Relaxed crystal structures

MnOsF6 (R-3), relaxed in r2SCAN+U:
{"group": "R-3", "cell": {"a": 5.104, "c": 14.374}, "sites": [["Mn", "3a", 0, 0, 0], ["Os", "3b", 0, 0, 0.5], ["F", "18f", 0.0166, 0.3688, 0.2472]]}

MnTcF6 (R-3), relaxed in r2SCAN+U:
{"group": "R-3", "cell": {"a": 5.249, "c": 14.196}, "sites": [["Mn", "3a", 0, 0, 0], ["Tc", "3b", 0, 0, 0.5], ["F", "18f", 0.0151, 0.3857, 0.2463]]}

MnWF6 (R-3), relaxed in r2SCAN+U:
{"group": "R-3", "cell": {"a": 5.198, "c": 14.66}, "sites": [["Mn", "3a", 0, 0, 0], ["W", "3b", 0, 0, 0.5], ["F", "18f", 0.015, 0.3791, 0.248]]}

MnWF6 (R-3), relaxed in r2SCAN:
{"group": "R-3", "cell": {"a": 5.192, "c": 14.549}, "sites": [["Mn", "3a", 0, 0, 0], ["W", "3b", 0, 0, 0.5], ["F", "18f", 0.015, 0.3814, 0.2482]]}
